Relaxed surfaces of CaCr2O4 (Fd-3m)

Miller indices refer to the conventional cell with roughly a = 8.7 Å. A slab's termination, or an adsorbate's site, needn't be the most stable one. Unless it was free, the lattice is the bulk crystal's, which may come from another functional.

A (100) slab with H added as an adsorbate (8 Ca, 16 Cr, 1 H and 32 O atoms, net moment 49 μB), relaxed in r2SCAN+U with the first 15 atoms held:
57
Lattice="8.6939 0 0 0 8.6939 0 0 0 23.7139" pbc="T T F"
O 1.969 2.286 7.296
O 0.197 4.054 7.28
O 6.155 6.808 7.273
O 4.386 8.573 7.293
Ca 4.311 2.213 7.371
Ca 2.045 8.646 7.372
Cr 8.635 2.184 7.535
Cr 2.071 4.316 7.515
O 4.114 4.497 7.516
O 2.238 6.362 7.517
Cr 4.282 6.545 7.512
Cr 6.419 8.679 7.534
O 8.458 0.14 7.552
O 6.591 2.025 7.552
Ca 7.523 5.435 8.224
O 6.614 0.204 9.413
O 8.436 1.961 9.411
O 2.293 4.512 9.39
O 4.068 6.352 9.392
Cr 4.295 4.365 9.547
Cr 2.062 6.495 9.549
Cr 6.455 2.208 9.593
O 4.47 2.373 9.621
O 1.892 8.479 9.619
Cr 8.598 8.66 9.584
O 6.315 4.226 9.702
O 0.042 6.636 9.694
Ca 1.008 3.236 10.593
Ca 5.345 7.635 10.599
O 4.388 4.223 11.531
O 1.943 6.622 11.531
Cr 4.217 2.196 11.616
O 6.262 2.375 11.607
O 0.096 8.496 11.596
Cr 2.108 8.687 11.622
O 2.278 1.952 11.69
Cr 6.396 4.364 11.677
Cr 8.638 6.501 11.651
O 4.089 0.194 11.801
O 6.628 6.355 11.818
O 8.412 4.495 11.867
Ca 3.127 5.383 13.011
O 2.245 0.12 13.663
O 4.125 2.01 13.661
O 6.565 4.521 13.722
O 8.446 6.383 13.707
Cr 6.377 6.562 13.691
Cr 4.261 8.665 13.674
Ca 6.293 2.226 13.85
Cr 8.608 4.452 13.753
Ca 8.671 8.588 13.839
Cr 2.14 2.17 13.903
O 4.517 6.79 13.911
O 6.311 8.573 13.926
O 1.714 4.122 14.109
O 8.633 2.259 14.349
H 0.176 2.437 15.27

A (100) slab with H added as an adsorbate (8 Ca, 16 Cr, 1 H and 32 O atoms, net moment 49 μB), relaxed in r2SCAN+U with the first 15 atoms held:
57
Lattice="8.6939 0 0 0 8.6939 0 0 0 23.7139" pbc="T T F"
O 1.969 2.286 7.296
O 0.197 4.054 7.28
O 6.155 6.808 7.273
O 4.386 8.573 7.293
Ca 4.311 2.213 7.371
Ca 2.045 8.646 7.372
Cr 8.635 2.184 7.535
Cr 2.071 4.316 7.515
O 4.114 4.497 7.516
O 2.238 6.362 7.517
Cr 4.282 6.545 7.512
Cr 6.419 8.679 7.534
O 8.458 0.14 7.552
O 6.591 2.025 7.552
Ca 7.523 5.435 8.224
O 6.608 0.186 9.412
O 8.429 1.948 9.412
O 2.305 4.517 9.393
O 4.096 6.36 9.396
Cr 4.312 4.369 9.54
Cr 2.09 6.501 9.548
Cr 6.444 2.196 9.605
O 4.451 2.368 9.633
O 1.9 8.492 9.623
Cr 8.593 8.646 9.563
O 6.324 4.197 9.689
O 0.082 6.616 9.674
Ca 0.99 3.246 10.564
Ca 5.353 7.649 10.672
O 4.4 4.23 11.514
O 1.978 6.644 11.539
O 0.077 8.473 11.539
Cr 4.219 2.215 11.626
O 6.211 2.359 11.624
Cr 8.641 6.478 11.606
Cr 2.073 8.663 11.626
Cr 6.415 4.397 11.676
O 6.706 6.345 11.73
O 4.036 0.219 11.843
O 2.212 1.984 11.795
O 8.429 4.499 11.838
Ca 3.211 5.389 12.99
Cr 4.173 0.001 13.734
Ca 8.429 0.114 13.687
O 2.094 0.172 13.661
O 3.996 2.076 13.675
Cr 2.01 2.194 13.672
Cr 8.572 4.24 13.704
O 6.565 4.507 13.718
O 8.562 6.377 13.768
Ca 6.215 2.293 13.926
O 8.635 2.322 13.917
O 1.753 4.081 13.961
Cr 6.271 6.578 13.964
O 6.166 8.67 14.009
O 4.346 6.866 14.091
H 0.678 6.507 14.279

A (100) slab with H added as an adsorbate (8 Ca, 16 Cr, 1 H and 32 O atoms, net moment 49 μB), relaxed in r2SCAN+U with the first 15 atoms held:
57
Lattice="8.6939 0 0 0 8.6939 0 0 0 23.7139" pbc="T T F"
O 1.969 2.286 7.296
O 0.197 4.054 7.28
O 6.155 6.808 7.273
O 4.386 8.573 7.293
Ca 4.311 2.213 7.371
Ca 2.045 8.646 7.372
Cr 8.635 2.184 7.535
Cr 2.071 4.316 7.515
O 4.114 4.497 7.516
O 2.238 6.362 7.517
Cr 4.282 6.545 7.512
Cr 6.419 8.679 7.534
O 8.458 0.14 7.552
O 6.591 2.025 7.552
Ca 7.523 5.435 8.224
O 6.625 0.207 9.404
O 8.436 1.966 9.41
O 2.285 4.509 9.396
O 4.071 6.344 9.394
Cr 4.297 4.358 9.54
Cr 2.059 6.499 9.546
Cr 6.454 2.204 9.587
O 4.452 2.353 9.63
O 1.907 8.496 9.64
Cr 8.6 8.656 9.583
O 6.301 4.201 9.675
O 0.061 6.648 9.667
Ca 1.009 3.216 10.6
Ca 5.355 7.654 10.587
O 4.389 4.195 11.523
O 1.951 6.646 11.525
Cr 4.259 2.191 11.617
O 6.242 2.347 11.588
O 0.094 8.5 11.588
Cr 2.087 8.647 11.64
Cr 6.417 4.383 11.662
O 6.617 6.323 11.69
Cr 8.59 6.493 11.65
O 2.273 1.955 11.801
O 8.422 4.504 11.807
O 4.073 0.145 11.872
Ca 3.172 5.433 12.912
O 2.212 0.172 13.702
O 4.111 2.026 13.669
Cr 2.044 2.201 13.67
Cr 8.634 4.339 13.687
O 6.613 4.476 13.704
O 8.485 6.363 13.677
Cr 4.249 0.084 13.751
Ca 6.412 2.232 13.837
Ca 8.611 8.643 13.835
O 0.053 2.297 13.92
O 1.837 4.079 13.898
Cr 6.465 6.515 13.924
O 6.213 8.622 14.041
O 4.393 6.763 14.269
H 4.288 6.634 15.215

A (100) slab with H added as an adsorbate (8 Ca, 16 Cr, 1 H and 32 O atoms, net moment 49 μB), relaxed in r2SCAN+U with the first 15 atoms held:
57
Lattice="8.6939 0 0 0 8.6939 0 0 0 23.7139" pbc="T T F"
O 1.969 2.286 7.296
O 0.197 4.054 7.28
O 6.155 6.808 7.273
O 4.386 8.573 7.293
Ca 4.311 2.213 7.371
Ca 2.045 8.646 7.372
Cr 8.635 2.184 7.535
Cr 2.071 4.316 7.515
O 4.114 4.497 7.516
O 2.238 6.362 7.517
Cr 4.282 6.545 7.512
Cr 6.419 8.679 7.534
O 8.458 0.14 7.552
O 6.591 2.025 7.552
Ca 7.523 5.435 8.224
O 6.615 0.204 9.412
O 8.431 1.967 9.41
O 2.286 4.517 9.389
O 4.067 6.35 9.392
Cr 4.291 4.365 9.546
Cr 2.058 6.498 9.545
Cr 6.454 2.208 9.58
O 4.45 2.362 9.628
O 1.902 8.497 9.637
Cr 8.598 8.659 9.591
O 6.287 4.217 9.672
O 0.049 6.66 9.676
Ca 1.016 3.227 10.589
Ca 5.344 7.635 10.596
O 4.376 4.204 11.527
O 1.956 6.632 11.529
Cr 4.253 2.204 11.603
O 6.249 2.359 11.593
O 0.111 8.507 11.603
Cr 2.099 8.643 11.632
Cr 6.437 4.369 11.656
O 8.4 4.519 11.691
Cr 8.627 6.463 11.651
O 4.085 0.2 11.799
O 2.25 1.959 11.841
O 6.62 6.355 11.811
Ca 3.132 5.379 13.004
O 2.26 0.124 13.684
O 4.125 2.012 13.667
Cr 2.196 2.165 13.723
O 6.557 4.504 13.691
O 8.44 6.38 13.692
Cr 6.401 6.524 13.687
Cr 4.297 8.639 13.668
Ca 6.325 2.233 13.837
Ca 8.663 8.552 13.843
Cr 8.608 4.392 13.918
O 4.523 6.782 13.907
O 6.309 8.572 13.922
O 1.873 3.963 14.098
O 0.004 2.191 14.335
H 0.183 2.422 15.257

A (100) slab with H added as an adsorbate (8 Ca, 16 Cr, 1 H and 32 O atoms, net moment 49 μB), relaxed in r2SCAN+U with the first 15 atoms held:
57
Lattice="8.6939 0 0 0 8.6939 0 0 0 23.7139" pbc="T T F"
O 1.969 2.286 7.296
O 0.197 4.054 7.28
O 6.155 6.808 7.273
O 4.386 8.573 7.293
Ca 4.311 2.213 7.371
Ca 2.045 8.646 7.372
Cr 8.635 2.184 7.535
Cr 2.071 4.316 7.515
O 4.114 4.497 7.516
O 2.238 6.362 7.517
Cr 4.282 6.545 7.512
Cr 6.419 8.679 7.534
O 8.458 0.14 7.552
O 6.591 2.025 7.552
Ca 7.523 5.435 8.224
O 6.625 0.207 9.404
O 8.436 1.966 9.41
O 2.285 4.509 9.396
O 4.071 6.345 9.394
Cr 4.296 4.359 9.539
Cr 2.058 6.499 9.546
Cr 6.454 2.204 9.587
O 4.452 2.353 9.63
O 1.906 8.496 9.641
Cr 8.599 8.656 9.583
O 6.302 4.201 9.676
O 0.06 6.648 9.669
Ca 1.005 3.22 10.601
Ca 5.353 7.656 10.587
O 4.388 4.194 11.521
O 1.948 6.648 11.527
Cr 4.257 2.193 11.615
O 6.239 2.347 11.588
O 0.091 8.501 11.587
Cr 2.083 8.648 11.64
Cr 6.414 4.385 11.662
O 6.613 6.324 11.693
Cr 8.586 6.496 11.652
O 2.27 1.957 11.8
O 8.418 4.507 11.81
O 4.069 0.146 11.872
Ca 3.176 5.433 12.909
Cr 4.246 0.09 13.749
O 2.209 0.178 13.705
O 4.107 2.031 13.67
Cr 2.042 2.206 13.67
Cr 8.63 4.343 13.689
O 6.607 4.477 13.707
O 8.477 6.368 13.678
Ca 6.408 2.235 13.838
Ca 8.607 8.648 13.832
O 0.051 2.303 13.92
O 1.833 4.088 13.896
Cr 6.459 6.516 13.934
O 6.206 8.623 14.043
O 4.388 6.772 14.274
H 4.205 6.656 15.211

A (100) slab with H added as an adsorbate (8 Ca, 16 Cr, 1 H and 32 O atoms, net moment 49 μB), relaxed in r2SCAN+U with the first 15 atoms held:
57
Lattice="8.6939 0 0 0 8.6939 0 0 0 23.7139" pbc="T T F"
O 1.969 2.286 7.296
O 0.197 4.054 7.28
O 6.155 6.808 7.273
O 4.386 8.573 7.293
Ca 4.311 2.213 7.371
Ca 2.045 8.646 7.372
Cr 8.635 2.184 7.535
Cr 2.071 4.316 7.515
O 4.114 4.497 7.516
O 2.238 6.362 7.517
Cr 4.282 6.545 7.512
Cr 6.419 8.679 7.534
O 8.458 0.14 7.552
O 6.591 2.025 7.552
Ca 7.523 5.435 8.224
O 6.619 0.213 9.405
O 8.439 1.965 9.411
O 2.286 4.508 9.397
O 4.064 6.351 9.396
Cr 4.298 4.362 9.548
Cr 2.057 6.497 9.543
Cr 6.455 2.208 9.585
O 4.466 2.377 9.614
O 1.885 8.483 9.622
Cr 8.597 8.658 9.59
O 6.313 4.23 9.708
O 0.031 6.638 9.698
Ca 1.002 3.224 10.605
Ca 5.365 7.645 10.593
O 4.404 4.211 11.529
O 1.935 6.631 11.527
Cr 4.251 2.152 11.618
O 6.258 2.353 11.59
O 0.087 8.485 11.593
Cr 2.125 8.662 11.63
O 4.059 0.186 11.694
Cr 6.403 4.345 11.686
Cr 8.629 6.503 11.664
O 2.265 1.967 11.801
O 8.412 4.512 11.823
O 6.576 6.336 11.896
Ca 3.183 5.427 12.914
O 4.119 2.041 13.649
O 2.225 0.162 13.679
Cr 2.099 2.184 13.676
Cr 8.655 4.288 13.695
O 6.624 4.463 13.743
O 8.471 6.359 13.711
Ca 6.395 2.163 13.836
Cr 6.528 6.504 13.777
Ca 8.68 8.663 13.845
Cr 4.261 0.022 13.918
O 0.057 2.299 13.927
O 1.845 4.078 13.904
O 6.369 8.466 14.051
O 4.513 6.648 14.28
H 4.384 6.481 15.218

A (100) slab (8 Ca, 16 Cr and 32 O atoms, net moment 48 μB), relaxed in r2SCAN+U with the first 15 atoms held:
56
Lattice="8.6939 0 0 0 8.6939 0 0 0 23.7139" pbc="T T F"
O 1.969 2.286 7.296
O 0.197 4.054 7.28
O 6.155 6.808 7.273
O 4.386 8.573 7.293
Ca 4.311 2.213 7.371
Ca 2.045 8.646 7.372
Cr 8.635 2.184 7.535
Cr 2.071 4.316 7.515
O 4.114 4.497 7.516
O 2.238 6.362 7.517
Cr 4.282 6.545 7.512
Cr 6.419 8.679 7.534
O 8.458 0.14 7.552
O 6.591 2.025 7.552
Ca 7.523 5.435 8.224
O 6.614 0.203 9.412
O 8.436 1.964 9.412
O 2.285 4.509 9.395
O 4.07 6.352 9.393
Cr 4.294 4.365 9.544
Cr 2.061 6.496 9.545
Cr 6.452 2.207 9.586
O 4.457 2.371 9.625
O 1.899 8.49 9.626
Cr 8.598 8.655 9.587
O 6.307 4.223 9.687
O 0.049 6.64 9.689
Ca 1.004 3.224 10.607
Ca 5.35 7.638 10.606
O 4.395 4.223 11.523
O 1.961 6.64 11.524
Cr 4.251 2.207 11.625
O 6.246 2.372 11.586
O 0.11 8.491 11.587
Cr 2.105 8.655 11.626
Cr 6.408 4.367 11.667
Cr 8.642 6.496 11.668
O 4.089 0.204 11.801
O 2.267 1.965 11.801
O 8.417 4.509 11.818
O 6.632 6.354 11.817
Ca 3.178 5.431 12.989
O 2.245 0.143 13.661
O 4.111 2.026 13.66
Cr 2.07 2.184 13.678
Cr 8.63 4.316 13.699
O 6.587 4.499 13.695
O 8.463 6.363 13.696
Cr 6.42 6.546 13.698
Cr 4.286 8.679 13.678
Ca 6.392 2.215 13.841
Ca 8.658 8.648 13.841
O 0.039 2.288 13.916
O 1.81 4.055 13.936
O 4.546 6.808 13.935
O 6.317 8.575 13.916
